Relaxed point defects in Cd2Si2As3P (C2)

Each is one defect in a periodic cell, named by the atoms that it adds and removes. Nearby atoms may have rearranged, and its site needn't be the most stable one. Unless it was free, the lattice is the bulk crystal's, which may come from another functional.

One interstitial Ni atom (As18Cd12NiP6Si12, charge -2), loosely relaxed in r2SCAN:
49
Lattice="-3.3871 8.8229 -5.1611 3.3871 8.8229 5.1611 5.4693 0 -10.3205" pbc="T T T"
As 3.163 10.284 -11.827
Cd 0.972 8.965 -10.942
As 5.48 1.81 -10.282
Cd 3.606 11.796 -9.712
Cd 3.94 5.911 -9.52
As 1.629 7.381 -8.913
Si 5.984 3.043 -8.325
Si 5.963 8.904 -8.346
Si 5.928 14.823 -8.337
Si 2.063 3.675 -8.205
P 4.057 9.998 -7.873
P 4.087 15.977 -7.71
P 4.236 4.186 -7.633
Si 2.259 8.826 -7.166
Si 2.238 14.793 -7.164
As 0.467 4.406 -6.62
As 6.584 7.388 -6.642
As 0.483 10.29 -6.63
As 6.46 13.326 -6.599
Cd -1.558 8.799 -5.86
Cd 4.409 11.555 -5.934
Cd 4.596 5.876 -5.758
As 2.601 2.007 -5.266
As 2.706 7.631 -5.151
As 2.63 13.582 -5.207
Ni 4.917 13.817 -4.712
Cd 7.032 8.826 -4.461
Cd 0.948 11.672 -4.461
Cd 0.896 5.798 -4.433
As -1.079 7.396 -3.659
As 4.966 10.257 -3.71
As 4.971 4.4 -3.628
As -1.023 13.244 -3.627
Si 3.142 2.895 -3.21
Si 3.175 8.861 -3.176
Si 3.269 14.708 -3.187
P 1.403 15.953 -2.596
P 1.356 4.145 -2.516
P 1.378 10.062 -2.534
Si -0.458 8.901 -1.954
Si -0.422 14.813 -1.965
Si -0.537 3.072 -1.885
As 3.844 7.399 -1.456
Cd 1.941 5.79 -0.656
Cd 1.875 11.73 -0.61
As 0.157 7.688 -0.025
As 0.023 13.579 0.008
Cd 4.448 8.894 0.726
As 2.301 10.338 1.576

One interstitial Ni atom (As18Cd12NiP6Si12, charge -1, atomic moments summing to 0.4 μB), loosely relaxed in r2SCAN:
49
Lattice="-3.3871 8.8229 -5.1611 3.3871 8.8229 5.1611 5.4693 0 -10.3205" pbc="T T T"
As 3.213 4.466 -11.817
As 3.158 10.318 -11.801
Cd 1.12 8.82 -11.038
As 5.434 7.627 -10.321
Cd 3.639 11.74 -9.642
Cd 3.651 5.785 -9.517
Ni 3.84 3.003 -9.098
As 1.63 7.394 -8.877
Si 5.911 8.92 -8.398
Si 5.896 14.794 -8.374
Si 5.955 3.105 -8.258
P 4.054 15.951 -7.786
P 4.094 10.073 -7.72
P 4.264 4.34 -7.418
Si 2.361 3.069 -7.273
Si 2.233 8.913 -7.166
Si 2.237 14.775 -7.129
As 6.64 7.499 -6.667
As 0.421 10.364 -6.708
Cd -1.532 8.764 -5.873
Cd 4.674 11.724 -5.775
Cd 4.652 6.174 -5.631
As 2.664 1.803 -5.251
As 2.549 7.634 -5.2
As 2.765 13.539 -5.195
Cd 0.77 5.775 -4.568
Cd 7.042 8.926 -4.463
Cd 0.926 11.739 -4.495
As 5.025 4.453 -3.687
As -1.143 7.383 -3.677
As -1.065 13.271 -3.656
As 4.916 10.257 -3.627
Si 3.178 3.016 -3.288
Si 3.064 8.782 -3.21
Si 3.197 14.786 -3.24
P 1.349 4.178 -2.651
P 1.291 10.004 -2.605
P 1.361 15.956 -2.627
Si -0.471 3.008 -2.032
Si -0.523 8.871 -1.957
Si -0.469 14.802 -1.976
As 3.847 13.229 -1.612
As 3.754 7.317 -1.497
Cd 1.828 11.753 -0.797
Cd 1.78 5.788 -0.69
As 0.089 1.867 -0.034
As 0.005 13.554 -0.024
Cd 4.235 8.817 0.63
As 2.233 10.364 1.415

One interstitial Ni atom (As18Cd12NiP6Si12, charge +1, atomic moments summing to 0.8 μB), loosely relaxed in r2SCAN:
49
Lattice="-3.3871 8.8229 -5.1611 3.3871 8.8229 5.1611 5.4693 0 -10.3205" pbc="T T T"
As 3.249 4.438 -11.797
As 3.156 10.348 -11.829
Cd 1.166 8.82 -11.03
As 5.439 13.53 -10.318
Cd 3.618 5.931 -9.59
Cd 3.617 11.721 -9.627
Ni 3.887 3.165 -9.451
As 1.599 7.419 -8.833
Si 5.944 3.056 -8.368
Si 5.92 8.917 -8.381
Si 5.902 14.769 -8.362
P 4.089 10.061 -7.727
P 4.086 15.922 -7.72
P 4.074 4.212 -7.569
Si 2.211 3.022 -7.088
Si 2.237 8.916 -7.122
Si 2.242 14.765 -7.129
As 6.596 7.434 -6.672
As 0.421 10.36 -6.657
Cd -1.468 8.687 -5.889
Cd 4.609 11.739 -5.848
Cd 4.607 6.02 -5.732
As 2.701 1.757 -5.155
As 2.662 7.674 -5.16
As 2.748 13.524 -5.184
Cd 0.842 5.854 -4.49
Cd 0.884 11.766 -4.473
Cd 7.014 8.78 -4.448
As 5.016 4.44 -3.679
As -1.145 7.378 -3.648
As 5.013 10.328 -3.641
Si 3.19 3.018 -3.228
Si 3.158 8.892 -3.207
Si 3.189 14.775 -3.234
P 1.374 4.19 -2.614
P 1.328 10.053 -2.603
P 1.342 15.918 -2.627
Si -0.442 3.001 -2.055
Si -0.507 8.903 -1.969
Si -0.482 14.777 -1.954
As 3.83 7.394 -1.511
As 3.787 13.289 -1.514
Cd 1.792 11.759 -0.752
Cd 1.831 5.876 -0.726
As 0.049 1.762 -0.087
As -0.007 7.671 -0.012
Cd 4.234 8.795 0.677
As 2.246 10.348 1.419
As 2.275 4.491 1.473

One interstitial Ni atom (As36Cd24NiP12Si24), relaxed in r2SCAN:
97
Lattice="-12.2435 5.882 -0.0018 0.6524 -8.8229 10.3214 6.7742 5.882 10.3222" pbc="T T T"
As -3.685 1.488 1.391
As -9.961 4.462 1.481
Ni -5.512 2.276 2.61
Si -3.21 2.967 3.177
Si -9.333 5.97 3.185
As -5.021 4.451 3.612
As 1.113 1.536 3.659
Cd -0.877 0.007 4.451
Cd -7.132 2.954 4.551
As -2.722 1.767 5.157
As -8.921 4.741 5.165
Cd -4.587 0.005 5.829
Cd -10.756 2.926 5.867
Cd 1.513 2.936 5.858
Cd -4.621 5.831 5.87
As -0.467 4.479 6.642
As -6.586 7.404 6.627
As -0.469 -1.394 6.652
As -6.582 1.508 6.674
Si -2.259 -2.856 7.105
Si -8.383 0.06 7.134
Si -2.25 3.009 7.11
Si -8.385 5.964 7.12
P -4.103 -1.695 7.716
P -10.219 1.237 7.737
P 2.021 1.247 7.741
P -4.091 4.169 7.748
Si -5.929 -2.873 8.347
Si 0.187 -5.812 8.363
Si 0.186 0.077 8.378
Si -5.933 3.007 8.378
Si 0.198 5.947 8.364
Si -5.923 8.87 8.356
As -1.597 -4.339 8.816
As -7.722 -1.426 8.842
As -1.61 1.533 8.838
As 4.51 4.432 8.795
As -7.735 4.462 8.823
As -1.599 7.405 8.83
Cd -3.588 -5.875 9.586
Cd -9.723 -2.955 9.604
Cd 2.5 -2.939 9.607
Cd -3.619 0.004 9.589
Cd 2.494 2.944 9.618
Cd -3.592 5.872 9.619
As 0.667 -7.051 10.32
As -5.455 -4.117 10.299
As 0.648 -1.181 10.324
As -5.464 1.766 10.331
As 0.658 4.71 10.316
As -5.46 7.633 10.321
Cd -1.216 -2.947 11.027
Cd -7.341 0.011 11.016
Cd -1.208 2.956 11.028
Cd 5.069 5.751 10.98
Cd -7.329 5.869 11.018
Cd -1.179 8.823 11.022
As 2.918 -4.339 11.804
As -3.199 -1.39 11.791
As 2.93 1.525 11.804
As -3.187 4.495 11.837
Si -5 -2.844 12.238
Si 1.116 -5.789 12.272
Si 1.13 0.073 12.271
Si -4.983 3.024 12.278
Si 1.172 5.951 12.273
Si -4.971 8.874 12.278
P -0.721 -4.634 12.905
P -6.838 -1.694 12.883
P -0.71 1.237 12.894
P 5.44 4.148 12.927
P -6.832 4.174 12.894
P -0.713 7.075 12.864
Si 3.574 -2.869 13.528
Si -2.548 0.07 13.526
Si 3.583 2.992 13.531
Si -2.542 5.976 13.58
As 1.777 -1.413 13.99
As -4.341 1.527 13.991
As 1.797 4.448 13.981
As -4.366 7.394 14.009
Cd -0.228 -2.943 14.762
Cd -6.349 0.003 14.758
Cd 5.879 -0.021 14.774
Cd -0.211 2.936 14.76
As 4.037 -4.126 15.478
As -2.107 -1.204 15.474
As 4.045 1.756 15.489
As -2.066 4.7 15.503
Cd 2.18 -0.008 16.181
Cd -3.935 2.929 16.184
As 6.317 -1.419 16.971
As 0.184 1.522 16.955
Si 4.516 -2.869 17.424
Si -1.607 0.055 17.426
P 2.682 -1.705 18.051
P -3.441 1.225 18.056

One interstitial Co atom (As18Cd12CoP6Si12, charge +3, atomic moments summing to 3.1 μB), loosely relaxed in r2SCAN:
49
Lattice="-3.3871 8.8229 -5.1611 3.3871 8.8229 5.1611 5.4693 0 -10.3205" pbc="T T T"
As 3.228 4.4 -11.758
As 3.161 10.332 -11.772
Cd 1.136 8.839 -10.999
As 5.432 1.827 -10.32
As 5.449 13.518 -10.274
Co 3.414 3.057 -9.57
Cd 3.603 6.001 -9.58
Cd 3.612 11.747 -9.604
As 1.561 7.418 -8.836
Si 5.99 3.024 -8.303
Si 5.903 8.909 -8.332
Si 5.868 14.784 -8.321
P 4.075 4.15 -7.699
P 4.034 10.04 -7.735
P 4.057 15.934 -7.669
Si 2.19 14.773 -7.153
Si 2.165 8.912 -7.123
Si 2.18 3.019 -7.039
As 6.547 7.401 -6.638
As 0.364 10.37 -6.64
Cd 4.406 11.755 -5.916
Cd 4.543 5.964 -5.793
Cd -1.538 8.707 -5.842
As 2.631 7.662 -5.192
As 2.653 13.557 -5.177
As 2.669 1.756 -5.129
Cd 0.81 5.856 -4.483
Cd 0.837 11.748 -4.462
Cd 7.031 8.71 -4.443
As 4.986 4.442 -3.707
As 5.019 10.346 -3.651
As -1.158 7.371 -3.618
Si 3.17 3.033 -3.212
Si 3.1 8.856 -3.242
Si 3.156 14.78 -3.217
P 1.374 4.23 -2.596
P 1.327 10.074 -2.59
P 1.317 15.922 -2.59
Si -0.416 3.016 -2.032
Si -0.505 8.901 -1.951
Si -0.494 14.774 -1.902
As 3.824 7.443 -1.516
As 3.771 13.294 -1.502
Cd 1.831 5.894 -0.698
Cd 1.803 11.74 -0.704
As 0.01 7.682 0.004
Cd 4.213 8.78 0.71
As 2.269 4.506 1.504
As 2.242 10.341 1.474

One interstitial Co atom (As18Cd12CoP6Si12, charge +1, atomic moments summing to 1.9 μB), loosely relaxed in r2SCAN:
49
Lattice="-3.3871 8.8229 -5.1611 3.3871 8.8229 5.1611 5.4693 0 -10.3205" pbc="T T T"
As 3.184 4.468 -11.81
As 3.157 10.376 -11.83
Cd 1.199 8.801 -11.03
Cd 3.731 6.062 -9.751
Cd 3.605 11.776 -9.643
Co 1.761 4.418 -8.918
As 1.585 7.378 -8.814
Si 5.903 3.035 -8.406
Si 5.95 8.908 -8.359
Si 5.933 14.787 -8.375
P 4.025 4.197 -7.786
P 4.067 10.023 -7.807
P 4.11 15.949 -7.754
Si 2.264 2.994 -7.057
Si 2.252 8.884 -7.098
Si 2.295 14.788 -7.124
As 6.553 7.4 -6.653
As 0.423 4.464 -6.605
As 0.456 10.34 -6.64
Cd 4.561 5.858 -5.874
Cd -1.542 8.804 -5.86
Cd 4.621 11.62 -5.95
As 2.754 1.762 -5.111
As 2.75 7.661 -5.15
As 2.783 13.522 -5.131
Cd 7.022 8.812 -4.483
Cd 0.885 11.757 -4.456
Cd 0.903 5.909 -4.431
As 5.005 4.47 -3.663
As -1.121 7.41 -3.663
As 5.028 10.345 -3.627
Si 3.21 3.023 -3.176
Si 3.196 8.895 -3.193
Si 3.161 14.778 -3.165
P 1.365 4.182 -2.587
P 1.364 10.063 -2.595
P 1.326 15.948 -2.573
Si -0.465 3.028 -1.957
Si -0.494 8.944 -1.989
Si -0.497 14.784 -1.954
As 3.88 7.416 -1.471
Cd 1.893 5.859 -0.721
Cd 1.802 11.727 -0.705
As -0.004 1.776 -0.021
As 0.104 7.729 -0.047
As -0.004 13.541 -0.005
Cd 4.262 8.829 0.722
As 2.263 4.472 1.485
As 2.268 10.366 1.499

One interstitial Co atom (As18Cd12CoP6Si12, charge -1), loosely relaxed in r2SCAN:
49
Lattice="-3.3871 8.8229 -5.1611 3.3871 8.8229 5.1611 5.4693 0 -10.3205" pbc="T T T"
As 3.195 4.487 -11.836
As 3.201 10.326 -11.798
Cd 1.17 8.844 -11.018
As 5.418 7.616 -10.309
As 5.421 13.572 -10.345
Cd 3.606 11.746 -9.629
Cd 3.643 5.734 -9.514
Co 3.809 2.91 -8.972
As 1.632 7.388 -8.863
Si 5.901 8.921 -8.398
Si 5.886 14.8 -8.382
Si 5.881 3.087 -8.236
P 4.074 10.073 -7.723
P 4.061 15.955 -7.74
P 4.214 4.337 -7.403
Si 2.363 3.027 -7.19
Si 2.21 8.922 -7.16
Si 2.229 14.784 -7.122
As 6.631 7.502 -6.66
As 0.391 10.365 -6.7
Cd -1.619 8.817 -5.861
Cd 4.625 11.766 -5.826
Cd 4.614 6.182 -5.665
As 2.669 1.77 -5.193
As 2.565 7.691 -5.176
As 2.725 13.545 -5.177
Cd 0.777 5.814 -4.565
Cd 0.87 11.745 -4.493
Cd 7.031 8.889 -4.414
As 4.998 4.477 -3.688
As -1.157 7.404 -3.687
As 4.944 10.311 -3.661
Si 3.16 3.035 -3.266
Si 3.125 8.889 -3.233
Si 3.193 14.793 -3.224
P 1.335 4.205 -2.644
P 1.309 10.043 -2.595
P 1.347 15.95 -2.603
Si -0.498 3.025 -2.05
Si -0.498 14.795 -1.995
Si -0.502 8.868 -1.944
As 3.839 13.234 -1.586
As 3.788 7.392 -1.522
Cd 1.791 11.802 -0.785
Cd 1.808 5.836 -0.697
As -0.016 1.893 -0.047
Cd 4.217 8.813 0.674
As 2.21 10.376 1.392
As 2.261 4.439 1.49

One interstitial Co atom (As18Cd12CoP6Si12, charge -3), loosely relaxed in r2SCAN:
49
Lattice="-3.3871 8.8229 -5.1611 3.3871 8.8229 5.1611 5.4693 0 -10.3205" pbc="T T T"
As 3.177 10.282 -11.827
Cd 0.967 8.995 -10.977
As 5.477 1.807 -10.285
Cd 3.62 11.779 -9.7
Cd 3.927 5.945 -9.512
As 1.595 7.419 -8.953
Si 5.983 3.043 -8.323
Si 2.003 3.749 -8.25
Si 5.973 8.913 -8.338
Si 5.931 14.832 -8.336
P 4.096 10.03 -7.833
P 4.223 4.171 -7.661
P 4.074 15.969 -7.72
Si 2.3 8.805 -7.208
Si 2.246 14.743 -7.17
As 0.489 10.246 -6.673
As 6.592 7.376 -6.649
As 6.437 13.355 -6.576
As 0.465 4.388 -6.548
Cd -1.572 8.787 -5.891
Cd 4.416 11.615 -5.878
Cd 4.581 5.865 -5.795
As 2.567 2.003 -5.279
As 2.714 7.637 -5.157
As 2.624 13.548 -5.214
Co 4.842 13.978 -4.618
Cd 7.012 8.83 -4.466
Cd 0.968 11.624 -4.507
Cd 0.917 5.808 -4.395
As 4.963 4.388 -3.667
As -1.076 7.405 -3.671
As 4.966 10.27 -3.67
As -1.002 13.21 -3.624
Si 3.14 2.881 -3.224
Si 3.187 8.848 -3.172
Si 3.307 14.672 -3.141
P 1.426 15.924 -2.623
P 1.369 4.138 -2.493
P 1.388 10.057 -2.535
Si -0.445 8.899 -1.961
Si -0.409 14.801 -1.979
Si -0.552 3.098 -1.872
As 3.851 7.359 -1.468
Cd 1.957 5.773 -0.623
Cd 1.857 11.722 -0.597
As 0.169 7.694 -0.021
As 0.018 13.584 0.009
Cd 4.435 8.862 0.706
As 2.312 10.342 1.589

One interstitial Co atom (As18Cd12CoP6Si12, charge -2, atomic moments summing to 0.9 μB), loosely relaxed in r2SCAN:
49
Lattice="-3.3871 8.8229 -5.1611 3.3871 8.8229 5.1611 5.4693 0 -10.3205" pbc="T T T"
As 3.159 10.278 -11.823
Cd 0.98 8.943 -10.939
Cd 3.606 11.772 -9.701
Cd 3.928 5.964 -9.574
As 1.598 7.409 -8.855
Si 5.963 3.029 -8.333
Si 5.982 8.909 -8.334
Si 5.927 14.8 -8.33
Si 1.988 3.756 -8.233
P 4.094 10.021 -7.836
P 4.196 4.2 -7.716
P 4.085 15.95 -7.703
Si 2.235 14.749 -7.185
Si 2.302 8.838 -7.138
As 0.478 10.258 -6.65
As 0.45 4.405 -6.559
As 6.584 7.379 -6.634
As 6.482 13.315 -6.584
Cd -1.554 8.754 -5.881
Cd 4.432 11.615 -5.909
Cd 4.58 5.845 -5.813
As 2.623 2.008 -5.287
As 2.582 13.533 -5.218
As 2.736 7.632 -5.142
Co 4.808 14.016 -4.654
Cd 7.037 8.818 -4.453
Cd 0.902 11.632 -4.48
Cd 0.923 5.808 -4.396
As 4.962 4.391 -3.675
As -1.083 7.38 -3.651
As 5.003 10.292 -3.686
As -1.038 13.228 -3.626
Si 3.155 2.879 -3.223
Si 3.209 8.883 -3.188
Si 3.249 14.689 -3.137
P 1.386 15.935 -2.633
P 1.383 4.136 -2.501
P 1.39 10.056 -2.542
Si -0.453 8.903 -1.958
Si -0.431 14.796 -1.966
Si -0.513 3.062 -1.88
As 3.868 7.403 -1.472
Cd 1.967 5.798 -0.651
Cd 1.86 11.71 -0.605
As 0.03 1.784 0.034
As 0.183 7.709 -0.026
As 0.018 13.565 0.013
Cd 4.465 8.901 0.7
As 2.324 10.332 1.58

One interstitial Co atom (As18Cd12CoP6Si12, atomic moments summing to 1.1 μB), loosely relaxed in r2SCAN:
49
Lattice="-3.3871 8.8229 -5.1611 3.3871 8.8229 5.1611 5.4693 0 -10.3205" pbc="T T T"
As 3.184 4.478 -11.833
As 3.189 10.335 -11.808
Cd 1.171 8.834 -11.017
As 5.423 7.64 -10.326
As 5.418 13.573 -10.337
Cd 3.64 5.778 -9.555
Cd 3.613 11.743 -9.631
Co 3.768 2.894 -8.961
As 1.63 7.391 -8.856
Si 5.897 8.921 -8.401
Si 5.89 14.804 -8.377
Si 5.932 3.094 -8.267
P 4.073 10.071 -7.729
P 4.067 15.958 -7.739
P 4.206 4.328 -7.438
Si 2.276 3.054 -7.16
Si 2.215 8.921 -7.156
Si 2.239 14.786 -7.118
As 6.586 7.453 -6.692
As 0.394 10.359 -6.699
Cd -1.581 8.793 -5.867
Cd 4.588 11.766 -5.846
Cd 4.605 6.14 -5.614
As 2.688 1.784 -5.196
As 2.585 7.698 -5.167
As 2.721 13.548 -5.171
Cd 0.794 5.83 -4.532
Cd 7.04 8.813 -4.486
Cd 0.878 11.741 -4.501
As 5.008 4.456 -3.659
As -1.155 7.406 -3.684
As 4.973 10.311 -3.67
Si 3.159 3.034 -3.253
Si 3.127 8.889 -3.216
Si 3.184 14.805 -3.227
P 1.336 4.2 -2.628
P 1.318 10.062 -2.589
P 1.339 15.958 -2.611
Si -0.499 3.027 -2.041
Si -0.502 8.884 -1.961
Si -0.492 14.793 -1.99
As 3.796 13.267 -1.56
As 3.804 7.398 -1.515
Cd 1.776 11.792 -0.751
Cd 1.809 5.861 -0.714
As -0.005 1.87 -0.04
Cd 4.23 8.825 0.668
As 2.221 10.365 1.417
As 2.287 4.461 1.469

One interstitial Co atom (As18Cd12CoP6Si12, charge +2, atomic moments summing to 2.5 μB), loosely relaxed in r2SCAN:
49
Lattice="-3.3871 8.8229 -5.1611 3.3871 8.8229 5.1611 5.4693 0 -10.3205" pbc="T T T"
As 3.215 4.419 -11.797
As 3.179 10.325 -11.775
Cd 1.145 8.837 -11.001
As 5.408 1.839 -10.294
As 5.459 13.526 -10.278
Co 3.307 3.119 -9.699
Cd 3.613 6.002 -9.582
Cd 3.602 11.763 -9.611
As 1.557 7.414 -8.826
Si 6 3.016 -8.299
Si 5.906 8.913 -8.329
Si 5.869 14.802 -8.333
P 4.028 10.035 -7.753
P 4.074 4.113 -7.735
P 4.058 15.935 -7.679
Si 2.173 8.909 -7.117
Si 2.197 14.782 -7.15
Si 2.204 2.995 -7.025
As 6.551 7.395 -6.642
As 0.37 10.356 -6.637
Cd 4.354 11.749 -5.938
Cd 4.529 5.934 -5.846
Cd -1.566 8.735 -5.832
As 2.645 7.659 -5.185
As 2.637 13.556 -5.173
As 2.677 1.744 -5.103
Cd 0.816 5.864 -4.472
Cd 0.834 11.74 -4.451
Cd 7.017 8.721 -4.444
As 4.972 4.454 -3.705
As -1.151 7.386 -3.615
As 5.024 10.34 -3.622
Si 3.172 3.029 -3.198
Si 3.121 8.874 -3.241
Si 3.16 14.773 -3.21
P 1.372 4.223 -2.584
P 1.336 10.069 -2.579
P 1.327 15.925 -2.576
Si -0.427 3.025 -2.014
Si -0.485 8.898 -1.932
Si -0.485 14.774 -1.911
As 3.823 7.439 -1.519
As 3.8 13.287 -1.496
Cd 1.848 5.885 -0.686
Cd 1.823 11.743 -0.69
As 0.026 7.676 0.02
Cd 4.216 8.775 0.714
As 2.269 4.491 1.521
As 2.249 10.336 1.495
